Tetragonal Nb3Co4Cu from first principles

This crystal was modelled from Nb3Ru4Cu (I4/mmm; itself a constructed crystal) by replacing Ru by Co.

We optimised the atoms and lattice with plane-wave r2SCAN, keeping the symmetry. For comparison we relaxed it with PBEsol and the machine-learned potential MACE-MPA-0.

Computing times, on virtual CPUs of a shared Intel Xeon server
Method | k-points | One run
r2SCAN | 9×9×9 | 3.3 min on 1 CPU
PBEsol | 9×9×9 | 86 s on 1 CPU
r2SCAN (second run) | 9×9×9 | 3 min on 1 CPU
MACE-MPA-0 | n/a | under 1 s on 1 CPU
One run is the wall time to compute the 8-atom cell from scratch, at fixed geometry with those k-points, plus any analysis of its bands, orbitals and charges, which differs between methods.

The cell's proportions changed by 29% as it relaxed. The properties listed below are for a state with no moment on Co. The density of states is a broadened average over interpolated bands, and can be 20% or more from the value at the Fermi level itself.

Tetragonal, I4/mmm (No. 139), with a = 3.880 Å, c = 13.801 Å
Cu 2b (0, 0, 1/2)
Nb 2a (0, 0, 0), 4e (0, 0, 0.2530)
Co 8g (0, 1/2, 0.1166)

Formation energy (eV/atom): r2SCAN gives 0.051, PBEsol gives −0.092, MACE-MPA-0 gives −0.065
Volume per atom (Å³): r2SCAN gives 12.98, PBEsol gives 12.78, MACE-MPA-0 gives 13.49
Bulk modulus (GPa): PBEsol gives 229, MACE-MPA-0 gives 196
Density of states at E_F (states/eV per atom): r2SCAN gives 0.76, PBEsol gives 0.80
Shear modulus (GPa): PBEsol gives 82, MACE-MPA-0 gives 57
Debye temperature from elasticity (K): PBEsol gives 422, MACE-MPA-0 gives 357
Highest phonon at Γ (cm⁻¹): r2SCAN gives 276, PBEsol gives 278, MACE-MPA-0 gives 235

It has no band gap in r2SCAN, and the states at the Fermi level are mainly Co d and Nb d.

At 0 K, r2SCAN finds no imaginary vibration at the zone centre. In r2SCAN it is unstable against its elements.